Relaxed structures from a DFT study of S on C's site at the Si core of the basal 90° Shockley partial in SiC (P63mc)

They can include metastable forms and reference structures, such as a clean host or a free molecule. Learned potentials proposed many of the starting structures, and made any amorphous part.

The defect in the dipole's cell (C447SSi448), relaxed in r2SCAN:
896
Lattice="19.5527 -20.1928 -1.5565 17.7566 20.1928 1.5522 0 0 12.3107" pbc="T T T"
Si 8.974 -2.387 -0.185
C 8.89 -5.504 -0.063
C 17.582 -17.963 -0.011
Si 19.372 -17.341 -0.007
C 19.456 -15.448 -0.009
Si 15.942 -14.791 -0.009
Si 21.244 -14.825 -0.011
C 15.973 -12.901 -0.011
C 21.284 -12.922 -0.014
Si 14.207 -12.273 -0.011
Si 19.513 -12.288 -0.012
Si 24.853 -12.318 -0.021
C 14.205 -10.4 -0.012
C 19.521 -10.395 -0.013
C 24.866 -10.406 -0.017
Si 12.429 -9.789 -0.013
Si 17.742 -9.765 -0.012
Si 23.081 -9.766 -0.016
Si 28.439 -9.781 -0.019
C 12.412 -7.916 -0.019
C 17.719 -7.872 -0.013
C 23.07 -7.856 -0.017
C 28.451 -7.854 -0.014
Si 8.884 -7.353 -0.035
Si 14.171 -7.282 -0.013
Si 19.487 -7.241 -0.012
Si 24.85 -7.238 -0.016
Si 30.242 -7.22 -0.016
C 14.129 -5.405 -0.01
C 19.432 -5.351 -0.011
C 24.825 -5.318 -0.016
C 30.27 -5.296 -0.015
Si 10.645 -4.887 -0.02
Si 26.655 -4.914 -0.005
Si 5.411 -4.812 -0.021
Si 15.872 -4.747 -0.009
Si 21.193 -4.707 -0.015
Si 32.094 -4.693 -0.008
C 10.652 -3.056 -0.01
C 5.493 -2.926 -0.018
C 15.77 -2.856 -0.001
C 21.066 -2.81 -0.017
C 32.176 -2.786 -0.01
Si 13.985 -2.254 0.002
Si 3.793 -2.238 0.012
Si 19.248 -2.192 -0.009
Si 30.402 -2.101 -0.021
Si 24.307 -1.987 -0.009
C 13.78 -0.366 0.026
C 19.041 -0.306 -0.004
C 36.016 -0.303 -0.002
S 26.572 -2.716 0.112
C 4.057 -0.346 0.072
Si 5.934 0.242 0.123
Si 11.987 0.228 0.07
Si 27.154 0.53 0.377
Si 9.404 0.202 1.201
C 8.073 -3.028 1.362
Si 25.074 0.517 1.406
C 8.966 2.093 1.413
C 20.234 -17.979 1.535
C 22.12 -15.467 1.529
C 16.808 -15.429 1.529
Si 23.92 -14.854 1.522
Si 18.586 -14.807 1.528
C 13.327 -12.879 1.53
C 18.625 -12.911 1.527
C 23.954 -12.942 1.52
Si 16.858 -12.279 1.527
Si 22.179 -12.298 1.525
C 11.549 -10.409 1.527
C 16.861 -10.396 1.526
C 22.191 -10.397 1.525
C 27.542 -10.419 1.521
Si 9.773 -9.806 1.524
Si 15.084 -9.775 1.527
Si 20.408 -9.762 1.526
Si 25.761 -9.769 1.523
C 9.765 -7.942 1.511
C 15.063 -7.892 1.525
C 20.392 -7.861 1.526
C 25.765 -7.844 1.526
Si 11.53 -7.325 1.526
Si 16.823 -7.255 1.527
Si 22.166 -7.227 1.524
Si 27.564 -7.234 1.543
C 6.258 -5.455 1.516
C 11.509 -5.464 1.528
C 16.77 -5.37 1.529
C 22.122 -5.329 1.52
Si 8.031 -4.877 1.457
Si 13.241 -4.787 1.528
Si 18.523 -4.724 1.528
Si 23.894 -4.678 1.527
Si 29.404 -4.671 1.541
C 2.893 -2.871 1.542
C 13.166 -2.896 1.54
C 18.405 -2.83 1.533
C 23.741 -2.776 1.545
Si 6.374 -2.358 1.526
Si 11.395 -2.311 1.525
Si 16.602 -2.214 1.54
Si 21.893 -2.158 1.534
Si 33.136 -2.172 1.533
C 21.668 -0.275 1.53
C 33.368 -0.28 1.507
Si 19.871 0.341 1.543
Si 35.169 0.339 1.528
Si 29.96 0.429 1.543
C 14.376 2.178 1.549
C 19.707 2.231 1.543
Si 5.182 2.794 1.544
Si 10.75 2.754 1.515
Si 16.146 2.823 1.545
Si 21.448 2.883 1.544
Si 31.865 2.904 1.546
C 5.249 4.695 1.535
C 10.687 4.656 1.53
C 16.064 4.714 1.542
C 21.387 4.763 1.549
C 31.925 4.787 1.546
Si 7.056 5.302 1.507
Si 12.469 5.312 1.538
Si 17.834 5.358 1.543
Si 28.424 5.459 1.55
C 7.078 7.223 1.525
C 12.445 7.222 1.54
C 17.797 7.253 1.544
C 23.116 7.289 1.549
C 28.426 7.324 1.544
Si 10.657 7.845 1.537
Si 16.013 7.87 1.543
Si 21.34 7.892 1.546
Si 26.651 7.918 1.55
C 10.663 9.762 1.541
C 16.009 9.764 1.544
C 21.329 9.769 1.543
C 26.644 9.778 1.539
Si 14.233 10.399 1.543
Si 19.559 10.398 1.544
Si 24.868 10.385 1.541
C 14.256 12.306 1.547
C 19.574 12.288 1.545
C 24.867 12.252 1.536
Si 16.045 12.929 1.547
Si 21.349 12.9 1.543
C 21.392 14.781 1.544
C 27.578 -5.312 1.557
C 29.506 -2.762 1.564
C 11.153 -0.422 1.591
C 1.348 -0.316 1.553
C 16.383 -0.329 1.558
Si 3.155 0.302 1.569
Si 14.564 0.285 1.582
C 3.354 2.193 1.552
C 30.093 2.307 1.563
C 24.906 2.377 1.55
Si 26.657 2.994 1.605
C 26.662 4.848 1.575
Si 23.141 5.411 1.553
C 16.102 14.823 1.551
Si 17.898 15.45 1.551
C 18.011 17.346 1.557
Si 16.265 17.995 1.555
C 6.746 -0.523 1.759
C 28.189 -0.174 1.769
Si 27.84 -1.984 1.853
C 8.277 -0.528 2.472
Si 8.808 -2.358 2.905
Si 8.883 -7.34 3.046
C 8.879 -5.479 3.02
Si 10.618 -4.832 3.049
Si 24.679 -2.097 3.04
C 24.389 -0.228 3.005
C 30.835 -0.244 3.031
Si 7.941 2.716 2.971
C 7.954 4.638 3.025
C 17.579 -17.963 3.069
Si 19.369 -17.34 3.071
C 19.454 -15.447 3.068
Si 15.951 -14.78 3.069
Si 21.242 -14.823 3.067
C 15.978 -12.895 3.068
C 21.283 -12.921 3.064
Si 14.209 -12.275 3.07
Si 19.512 -12.287 3.066
Si 24.855 -12.317 3.057
C 14.207 -10.403 3.067
C 19.521 -10.394 3.066
C 24.868 -10.404 3.062
Si 12.432 -9.794 3.065
Si 17.742 -9.765 3.066
Si 23.085 -9.758 3.063
Si 28.44 -9.777 3.065
C 12.418 -7.926 3.059
C 17.72 -7.872 3.066
C 28.456 -7.852 3.077
C 23.079 -7.843 3.062
Si 14.173 -7.283 3.062
Si 19.488 -7.24 3.065
Si 24.861 -7.201 3.065
Si 30.246 -7.217 3.076
C 14.132 -5.406 3.063
C 19.435 -5.35 3.066
C 24.837 -5.281 3.062
C 30.277 -5.298 3.087
Si 5.412 -4.818 3.065
Si 15.872 -4.745 3.068
Si 21.198 -4.704 3.064
Si 32.104 -4.704 3.079
Si 26.63 -4.628 3.075
C 5.499 -2.94 3.073
C 10.574 -2.937 3.055
C 15.766 -2.852 3.076
C 21.065 -2.81 3.072
C 32.215 -2.808 3.09
C 26.594 -2.682 3.097
Si 3.789 -2.248 3.081
Si 13.976 -2.247 3.084
Si 19.248 -2.193 3.075
Si 30.468 -2.108 3.102
C 13.694 -0.366 3.139
C 3.975 -0.35 3.111
C 19.032 -0.31 3.074
C 36.006 -0.301 3.079
Si 5.767 0.239 3.146
Si 0.509 0.323 3.096
Si 17.236 0.314 3.086
Si 22.533 0.374 3.052
Si 32.578 0.368 3.061
C 6.069 2.13 3.067
C 11.659 2.118 3.086
C 17.06 2.207 3.082
C 22.342 2.258 3.079
C 32.715 2.26 3.081
Si 2.488 2.83 3.093
Si 13.449 2.781 3.089
Si 18.813 2.849 3.08
Si 24.064 2.934 3.098
Si 34.49 2.875 3.081
Si 29.279 3.007 3.099
C 13.375 4.679 3.08
C 18.735 4.736 3.082
C 24.027 4.805 3.099
C 29.301 4.857 3.087
Si 9.758 5.274 3.064
Si 15.155 5.335 3.082
Si 20.494 5.382 3.085
Si 25.779 5.448 3.108
Si 31.072 5.441 3.085
C 9.759 7.202 3.074
C 15.122 7.238 3.082
C 20.46 7.269 3.084
C 25.769 7.314 3.092
Si 7.979 7.853 3.068
Si 13.335 7.856 3.081
Si 18.681 7.882 3.083
Si 23.993 7.907 3.087
Si 29.31 7.921 3.084
C 13.336 9.763 3.083
C 18.673 9.768 3.082
C 23.984 9.773 3.081
Si 11.559 10.41 3.081
Si 16.9 10.4 3.083
Si 22.212 10.393 3.082
C 11.577 12.334 3.085
C 16.922 12.298 3.085
C 22.218 12.272 3.081
Si 13.374 12.946 3.085
Si 18.703 12.919 3.085
Si 23.992 12.869 3.074
C 13.421 14.848 3.087
C 18.758 14.808 3.088
Si 20.543 15.428 3.086
Si 15.232 15.465 3.09
C 15.34 17.364 3.092
Si 18.917 17.98 3.096
Si 11.817 0.218 3.186
C 27.523 2.395 3.159
Si 27.889 0.601 3.482
Si 8.339 0.212 4.293
C 8.058 -3.007 4.496
Si 29.98 0.545 4.489
C 8.795 2.079 4.502
C 20.233 -17.977 4.609
Si 22.039 -17.359 4.612
C 22.12 -15.465 4.604
C 16.805 -15.433 4.608
Si 23.919 -14.852 4.596
Si 18.585 -14.808 4.608
C 13.323 -12.887 4.609
C 18.624 -12.912 4.606
C 23.953 -12.94 4.596
Si 16.857 -12.28 4.607
Si 22.179 -12.296 4.601
C 11.55 -10.409 4.604
C 16.86 -10.396 4.606
C 22.192 -10.394 4.602
C 27.54 -10.418 4.597
Si 9.774 -9.807 4.599
Si 15.084 -9.773 4.605
Si 20.41 -9.759 4.603
Si 25.763 -9.758 4.6
C 9.766 -7.944 4.584
C 15.062 -7.89 4.603
C 20.395 -7.857 4.603
C 25.767 -7.831 4.602
Si 11.528 -7.322 4.589
Si 16.823 -7.255 4.604
Si 22.171 -7.22 4.602
Si 27.554 -7.189 4.608
C 6.259 -5.462 4.598
C 11.507 -5.458 4.581
C 16.771 -5.37 4.606
C 22.127 -5.32 4.601
C 27.549 -5.252 4.617
Si 8.022 -4.868 4.556
Si 13.246 -4.798 4.602
Si 18.524 -4.724 4.606
Si 23.905 -4.664 4.603
Si 29.355 -4.616 4.612
C 2.896 -2.865 4.622
C 13.179 -2.918 4.611
C 18.403 -2.832 4.612
C 23.813 -2.761 4.591
C 29.359 -2.638 4.614
Si 11.413 -2.365 4.625
Si 6.378 -2.299 4.609
Si 16.604 -2.215 4.616
Si 21.943 -2.164 4.6
Si 33.151 -2.173 4.62
C 1.364 -0.317 4.643
C 16.397 -0.33 4.623
C 21.68 -0.288 4.58
C 33.372 -0.28 4.615
Si 14.589 0.287 4.64
Si 19.88 0.332 4.601
Si 35.168 0.34 4.623
Si 25.103 0.402 4.602
C 3.369 2.188 4.635
C 14.392 2.18 4.623
C 19.711 2.224 4.616
C 24.949 2.295 4.632
C 30.145 2.396 4.628
Si 10.681 2.682 4.598
Si 5.202 2.78 4.628
Si 16.154 2.826 4.621
Si 21.453 2.872 4.617
Si 31.896 2.942 4.624
C 10.654 4.616 4.609
C 5.256 4.685 4.615
C 16.068 4.715 4.62
C 21.388 4.757 4.622
C 31.942 4.812 4.622
Si 7.063 5.289 4.587
Si 12.451 5.292 4.616
Si 17.836 5.36 4.621
Si 23.137 5.42 4.627
Si 28.424 5.453 4.635
C 7.08 7.216 4.603
C 12.437 7.211 4.617
C 17.798 7.254 4.621
C 23.113 7.294 4.625
C 28.426 7.32 4.625
Si 10.655 7.846 4.614
Si 16.014 7.87 4.62
Si 21.338 7.894 4.623
Si 26.651 7.917 4.628
C 10.663 9.763 4.618
C 16.009 9.765 4.621
C 21.328 9.77 4.621
C 26.644 9.777 4.617
Si 14.233 10.402 4.621
Si 19.558 10.398 4.622
Si 24.869 10.387 4.618
C 14.257 12.309 4.623
C 19.573 12.288 4.623
C 24.868 12.257 4.612
Si 16.046 12.93 4.624
Si 21.349 12.899 4.621
C 16.102 14.824 4.628
C 21.391 14.78 4.622
Si 17.898 15.451 4.628
C 18.012 17.35 4.635
Si 16.264 17.996 4.633
Si 27.393 -2.05 4.7
C 6.594 -0.403 4.688
Si 3.182 0.298 4.668
Si 26.66 2.987 4.681
C 26.659 4.844 4.653
C 11.022 -0.535 4.835
C 26.885 -0.222 4.803
C 9.481 -0.556 5.513
Si 8.974 -2.387 5.97
C 17.581 -17.964 6.145
Si 19.372 -17.341 6.149
C 19.456 -15.448 6.146
Si 15.939 -14.794 6.147
Si 21.244 -14.825 6.144
C 15.971 -12.903 6.145
C 21.284 -12.921 6.141
Si 14.206 -12.274 6.145
Si 19.513 -12.287 6.143
Si 24.854 -12.314 6.134
C 14.205 -10.4 6.143
C 19.522 -10.394 6.142
C 24.867 -10.4 6.137
Si 12.429 -9.789 6.142
Si 17.743 -9.764 6.143
Si 23.085 -9.756 6.139
Si 28.436 -9.77 6.136
C 12.412 -7.916 6.136
C 17.721 -7.871 6.143
C 23.079 -7.843 6.14
C 28.449 -7.84 6.141
Si 8.884 -7.353 6.121
Si 14.17 -7.282 6.142
Si 19.49 -7.239 6.143
Si 24.861 -7.199 6.141
Si 30.242 -7.214 6.138
C 8.89 -5.504 6.092
C 14.129 -5.405 6.145
C 19.436 -5.348 6.143
C 24.834 -5.284 6.146
C 30.271 -5.296 6.136
Si 10.644 -4.887 6.136
Si 5.411 -4.812 6.135
Si 15.872 -4.747 6.146
Si 21.2 -4.703 6.141
Si 32.093 -4.693 6.147
C 10.652 -3.057 6.146
C 5.493 -2.926 6.137
C 21.082 -2.808 6.139
C 32.179 -2.787 6.144
Si 19.259 -2.194 6.146
Si 30.394 -2.109 6.134
C 24.226 -0.254 6.104
C 30.653 -0.216 6.091
Si 22.481 0.357 6.128
Si 32.507 0.374 6.134
C 11.685 2.119 6.141
Si 7.952 2.719 6.09
C 7.958 4.641 6.125
Si 9.759 5.278 6.144
Si 7.978 7.855 6.145
Si 26.626 -4.625 6.176
C 15.767 -2.857 6.153
C 26.568 -2.69 6.242
Si 13.983 -2.254 6.157
Si 3.794 -2.238 6.167
Si 24.638 -2.105 6.164
C 13.779 -0.367 6.181
C 4.057 -0.346 6.228
C 19.047 -0.309 6.152
C 36.018 -0.303 6.155
Si 11.987 0.228 6.225
Si 0.505 0.324 6.17
Si 17.233 0.313 6.165
C 6.099 2.139 6.184
C 17.061 2.206 6.162
C 22.336 2.252 6.152
C 32.702 2.258 6.16
C 27.51 2.364 6.231
Si 13.46 2.793 6.152
Si 18.817 2.845 6.158
Si 24.056 2.941 6.155
Si 34.484 2.869 6.161
Si 29.268 2.954 6.181
C 13.38 4.686 6.155
C 18.736 4.732 6.159
C 24.023 4.809 6.16
C 29.291 4.825 6.172
Si 15.157 5.338 6.156
Si 20.496 5.377 6.161
Si 25.779 5.45 6.184
Si 31.063 5.427 6.162
C 9.759 7.205 6.151
C 15.124 7.24 6.158
C 20.461 7.266 6.161
C 25.767 7.315 6.17
Si 13.335 7.856 6.156
Si 18.682 7.881 6.16
Si 23.992 7.907 6.164
Si 29.311 7.922 6.162
C 13.337 9.761 6.158
C 18.673 9.767 6.161
C 23.983 9.773 6.158
Si 11.56 10.407 6.158
Si 16.901 10.399 6.161
Si 22.212 10.393 6.159
C 11.583 12.325 6.163
C 16.923 12.297 6.163
C 22.218 12.272 6.159
Si 13.377 12.944 6.166
Si 18.703 12.919 6.162
Si 23.992 12.867 6.153
C 13.428 14.843 6.171
C 18.758 14.809 6.166
Si 20.544 15.431 6.164
Si 15.235 15.464 6.169
C 15.35 17.363 6.175
Si 18.92 17.981 6.177
Si 5.934 0.242 6.279
Si 27.16 0.55 6.53
Si 9.404 0.202 7.356
C 8.073 -3.028 7.518
Si 8.031 -4.877 7.613
Si 25.072 0.539 7.56
C 8.966 2.093 7.568
C 20.234 -17.98 7.69
C 22.12 -15.467 7.684
C 16.807 -15.431 7.684
Si 23.92 -14.854 7.676
Si 18.584 -14.808 7.683
C 13.326 -12.882 7.685
C 18.624 -12.911 7.682
C 23.954 -12.942 7.674
Si 16.857 -12.281 7.682
Si 22.179 -12.297 7.679
C 11.549 -10.409 7.682
C 16.86 -10.397 7.681
C 22.192 -10.394 7.679
C 27.54 -10.42 7.672
Si 9.773 -9.806 7.68
Si 15.084 -9.775 7.682
Si 20.409 -9.761 7.681
Si 25.762 -9.761 7.676
C 9.765 -7.942 7.667
C 15.063 -7.892 7.68
C 20.392 -7.86 7.681
C 25.766 -7.835 7.679
Si 11.529 -7.325 7.681
Si 16.823 -7.255 7.682
Si 22.168 -7.225 7.679
Si 27.556 -7.201 7.681
C 6.258 -5.455 7.671
C 11.508 -5.464 7.684
C 16.77 -5.37 7.684
C 22.12 -5.328 7.68
C 27.566 -5.278 7.693
Si 13.24 -4.787 7.683
Si 18.523 -4.724 7.682
Si 23.892 -4.671 7.682
Si 29.395 -4.665 7.686
C 2.894 -2.871 7.698
C 13.165 -2.896 7.695
C 18.402 -2.832 7.683
C 23.775 -2.777 7.687
C 29.463 -2.764 7.689
Si 6.374 -2.359 7.682
Si 11.394 -2.311 7.68
Si 16.602 -2.215 7.693
Si 21.931 -2.166 7.681
Si 33.134 -2.174 7.685
Si 27.67 -2.089 7.733
C 11.152 -0.422 7.746
C 1.349 -0.316 7.709
C 16.382 -0.33 7.711
C 21.685 -0.286 7.685
C 33.369 -0.282 7.663
Si 3.155 0.302 7.725
Si 14.563 0.285 7.736
Si 19.884 0.334 7.694
Si 35.168 0.338 7.684
Si 29.93 0.401 7.686
C 3.355 2.193 7.707
C 14.376 2.177 7.704
C 19.715 2.226 7.696
C 30.082 2.292 7.717
C 24.9 2.391 7.708
Si 5.182 2.794 7.699
Si 10.75 2.754 7.67
Si 16.147 2.823 7.699
Si 21.458 2.872 7.694
Si 31.857 2.896 7.701
C 5.249 4.694 7.69
C 10.687 4.657 7.685
C 16.064 4.714 7.697
C 21.391 4.756 7.7
C 31.921 4.782 7.701
C 26.661 4.852 7.731
Si 7.056 5.302 7.662
Si 12.468 5.313 7.694
Si 17.834 5.358 7.697
Si 23.142 5.412 7.706
Si 28.424 5.46 7.706
C 7.077 7.223 7.68
C 12.444 7.223 7.695
C 17.797 7.253 7.698
C 23.116 7.289 7.703
C 28.425 7.324 7.7
Si 10.655 7.848 7.692
Si 16.013 7.869 7.698
Si 21.34 7.892 7.7
Si 26.65 7.918 7.706
C 10.661 9.765 7.695
C 16.01 9.764 7.699
C 21.329 9.769 7.698
C 26.644 9.779 7.695
Si 14.234 10.398 7.699
Si 19.559 10.398 7.699
Si 24.868 10.385 7.696
C 14.259 12.304 7.702
C 19.574 12.289 7.701
C 24.867 12.252 7.691
Si 16.046 12.928 7.703
Si 21.35 12.9 7.698
C 16.104 14.822 7.707
C 21.392 14.782 7.699
Si 17.899 15.45 7.707
C 18.014 17.346 7.713
Si 16.269 17.995 7.712
Si 26.653 2.999 7.761
C 6.746 -0.523 7.914
C 28.155 -0.235 7.889
C 8.277 -0.528 8.627
Si 8.808 -2.358 9.061
Si 7.941 2.716 9.126
C 17.577 -17.963 9.223
Si 19.368 -17.341 9.225
C 19.453 -15.447 9.223
Si 15.949 -14.782 9.224
Si 21.242 -14.823 9.221
C 15.978 -12.897 9.223
C 21.283 -12.921 9.218
Si 14.209 -12.276 9.225
Si 19.511 -12.288 9.22
Si 24.855 -12.319 9.21
C 14.207 -10.403 9.222
C 19.521 -10.395 9.22
C 24.867 -10.406 9.214
Si 12.432 -9.794 9.22
Si 17.741 -9.766 9.221
Si 23.084 -9.76 9.217
Si 28.441 -9.783 9.208
C 12.418 -7.926 9.214
C 17.719 -7.873 9.22
C 28.457 -7.864 9.208
C 23.077 -7.846 9.218
Si 8.883 -7.34 9.201
Si 14.173 -7.283 9.217
Si 19.487 -7.241 9.219
Si 24.86 -7.206 9.218
Si 30.246 -7.223 9.223
C 8.879 -5.48 9.175
C 14.131 -5.406 9.218
C 19.431 -5.351 9.221
C 24.834 -5.287 9.221
C 30.276 -5.306 9.232
Si 5.412 -4.818 9.221
Si 10.618 -4.832 9.204
Si 15.871 -4.746 9.223
Si 21.193 -4.706 9.217
Si 32.101 -4.705 9.228
Si 26.63 -4.642 9.217
C 5.499 -2.94 9.229
C 10.574 -2.937 9.211
C 15.765 -2.852 9.23
C 21.059 -2.813 9.209
C 32.2 -2.809 9.233
C 26.579 -2.703 9.209
Si 3.789 -2.248 9.237
Si 13.975 -2.247 9.239
Si 19.245 -2.194 9.221
Si 24.677 -2.104 9.189
Si 30.443 -2.115 9.214
C 19.031 -0.311 9.222
C 30.822 -0.252 9.176
C 36.006 -0.301 9.235
C 24.403 -0.227 9.161
Si 17.235 0.314 9.237
Si 22.537 0.373 9.207
Si 32.568 0.363 9.211
C 6.069 2.129 9.223
C 11.659 2.118 9.24
C 17.06 2.207 9.235
C 22.341 2.257 9.238
C 32.71 2.256 9.235
Si 2.488 2.83 9.248
Si 13.449 2.781 9.243
Si 18.814 2.849 9.231
Si 34.486 2.873 9.235
C 7.954 4.638 9.18
C 13.375 4.679 9.235
C 18.736 4.735 9.235
C 29.298 4.851 9.241
Si 9.758 5.274 9.219
Si 15.155 5.335 9.237
Si 20.495 5.382 9.236
Si 31.069 5.437 9.24
C 9.759 7.202 9.229
C 15.123 7.238 9.237
C 20.461 7.269 9.237
C 25.769 7.315 9.249
Si 7.977 7.853 9.221
Si 13.335 7.856 9.236
Si 18.682 7.881 9.237
Si 23.993 7.907 9.242
Si 29.31 7.92 9.239
C 13.336 9.762 9.237
C 18.673 9.768 9.238
C 23.984 9.773 9.236
Si 11.559 10.41 9.234
Si 16.901 10.399 9.238
Si 22.212 10.393 9.237
C 11.579 12.332 9.236
C 16.923 12.297 9.241
C 22.218 12.272 9.236
Si 13.375 12.945 9.238
Si 18.703 12.919 9.241
Si 23.992 12.869 9.23
C 13.422 14.846 9.241
C 18.758 14.808 9.244
Si 20.543 15.428 9.241
Si 15.232 15.465 9.244
C 15.34 17.364 9.246
C 3.975 -0.35 9.267
C 13.694 -0.366 9.294
Si 5.767 0.239 9.302
Si 11.817 0.218 9.341
Si 0.508 0.322 9.252
C 27.516 2.382 9.307
Si 24.057 2.944 9.255
Si 29.273 2.998 9.252
C 24.025 4.812 9.254
Si 25.779 5.449 9.265
Si 18.918 17.98 9.253
Si 27.878 0.577 9.599
Si 8.339 0.212 10.449
Si 27.538 -1.976 10.622
Si 29.968 0.537 10.632
C 27.543 -10.422 10.749
C 9.766 -7.944 10.74
Si 11.529 -7.322 10.744
Si 27.565 -7.241 10.741
C 11.507 -5.458 10.737
C 27.568 -5.316 10.739
Si 8.022 -4.868 10.712
C 8.058 -3.007 10.651
C 23.762 -2.765 10.724
Si 21.895 -2.161 10.741
C 21.662 -0.283 10.73
C 8.795 2.079 10.658
Si 7.063 5.288 10.742
C 20.232 -17.978 10.764
Si 22.038 -17.36 10.767
C 22.119 -15.465 10.758
C 16.806 -15.433 10.763
Si 23.919 -14.853 10.751
Si 18.585 -14.808 10.763
C 13.324 -12.888 10.764
C 18.624 -12.912 10.761
C 23.954 -12.942 10.751
Si 16.858 -12.28 10.762
Si 22.178 -12.299 10.755
C 11.55 -10.409 10.759
C 16.86 -10.396 10.761
C 22.19 -10.398 10.755
Si 9.774 -9.807 10.755
Si 15.084 -9.773 10.76
Si 20.408 -9.762 10.758
Si 25.762 -9.771 10.752
C 15.062 -7.89 10.758
C 20.391 -7.86 10.758
C 25.766 -7.849 10.753
Si 16.822 -7.255 10.759
Si 22.166 -7.226 10.756
C 6.259 -5.462 10.753
C 16.769 -5.37 10.761
C 22.121 -5.326 10.758
Si 13.247 -4.798 10.757
Si 18.522 -4.724 10.761
Si 23.893 -4.676 10.75
Si 29.365 -4.643 10.758
C 2.895 -2.865 10.778
C 13.18 -2.918 10.767
C 18.402 -2.831 10.763
C 29.38 -2.659 10.754
Si 11.413 -2.365 10.781
Si 6.378 -2.299 10.764
Si 16.603 -2.214 10.769
Si 33.14 -2.174 10.767
C 6.594 -0.403 10.844
C 1.363 -0.317 10.799
C 16.397 -0.329 10.777
C 33.364 -0.282 10.767
Si 3.182 0.298 10.823
Si 14.589 0.287 10.794
Si 19.868 0.336 10.751
Si 35.164 0.339 10.776
Si 25.096 0.424 10.757
C 3.369 2.188 10.79
C 14.392 2.18 10.777
C 19.704 2.228 10.769
C 24.938 2.308 10.786
C 30.139 2.387 10.78
Si 10.681 2.681 10.753
Si 5.202 2.78 10.783
Si 16.154 2.826 10.775
Si 21.443 2.883 10.77
Si 31.891 2.937 10.778
Si 26.66 2.978 10.836
C 10.654 4.616 10.764
C 5.256 4.685 10.77
C 16.068 4.716 10.774
C 21.385 4.764 10.774
C 26.66 4.837 10.809
C 31.94 4.809 10.777
Si 12.452 5.292 10.771
Si 17.836 5.36 10.774
Si 23.136 5.422 10.783
Si 28.424 5.45 10.791
C 7.08 7.215 10.757
C 12.438 7.21 10.772
C 17.798 7.254 10.776
C 23.113 7.295 10.781
C 28.426 7.318 10.78
Si 10.656 7.845 10.769
Si 16.014 7.87 10.775
Si 21.338 7.894 10.778
Si 26.651 7.917 10.784
C 10.664 9.76 10.771
C 16.009 9.765 10.776
C 21.328 9.77 10.776
C 26.644 9.776 10.772
Si 14.233 10.401 10.776
Si 19.558 10.398 10.777
Si 24.869 10.387 10.773
C 14.256 12.309 10.778
C 19.573 12.288 10.779
C 24.868 12.256 10.768
Si 16.045 12.929 10.78
Si 21.349 12.899 10.776
C 16.102 14.824 10.783
C 21.391 14.779 10.778
Si 17.898 15.451 10.784
C 18.01 17.349 10.79
Si 16.262 17.995 10.788
C 11.022 -0.535 10.99
C 26.875 -0.226 10.957
C 9.481 -0.556 11.668
C 24.167 -0.178 12.246
C 30.643 -0.213 12.246
Si 7.952 2.719 12.245
Si 0.503 0.324 12.324
Si 17.229 0.315 12.32
Si 22.428 0.401 12.277
Si 32.506 0.376 12.287
C 6.099 2.139 12.339
C 11.686 2.119 12.296
C 17.057 2.207 12.317
C 22.312 2.279 12.309
C 32.702 2.258 12.314
Si 13.461 2.793 12.308
Si 18.812 2.848 12.313
Si 24.049 2.94 12.312
Si 34.484 2.869 12.315
Si 29.269 2.951 12.335
C 7.958 4.641 12.28
C 13.38 4.686 12.31
C 18.735 4.735 12.314
C 24.022 4.809 12.318
C 29.292 4.822 12.326
Si 9.759 5.277 12.299
Si 15.158 5.338 12.311
Si 20.494 5.381 12.316
Si 25.779 5.446 12.34
Si 31.063 5.426 12.318
C 9.761 7.203 12.306
C 15.124 7.24 12.313
C 20.461 7.268 12.317
C 25.768 7.313 12.325
Si 7.979 7.851 12.299
Si 13.335 7.855 12.311
Si 18.682 7.881 12.316
Si 23.993 7.907 12.32
Si 29.311 7.921 12.317
C 13.337 9.761 12.313
C 18.673 9.767 12.316
C 23.984 9.773 12.313
Si 11.559 10.405 12.312
Si 16.9 10.399 12.316
Si 22.212 10.392 12.315
C 11.58 12.325 12.317
C 16.922 12.298 12.318
C 22.218 12.271 12.314
Si 13.375 12.943 12.319
Si 18.703 12.919 12.318
Si 23.993 12.866 12.309
C 13.424 14.844 12.325
C 18.758 14.809 12.321
Si 20.543 15.431 12.32
Si 15.233 15.465 12.323
C 15.343 17.363 12.328
Si 18.919 17.981 12.332
C 27.513 2.348 12.388
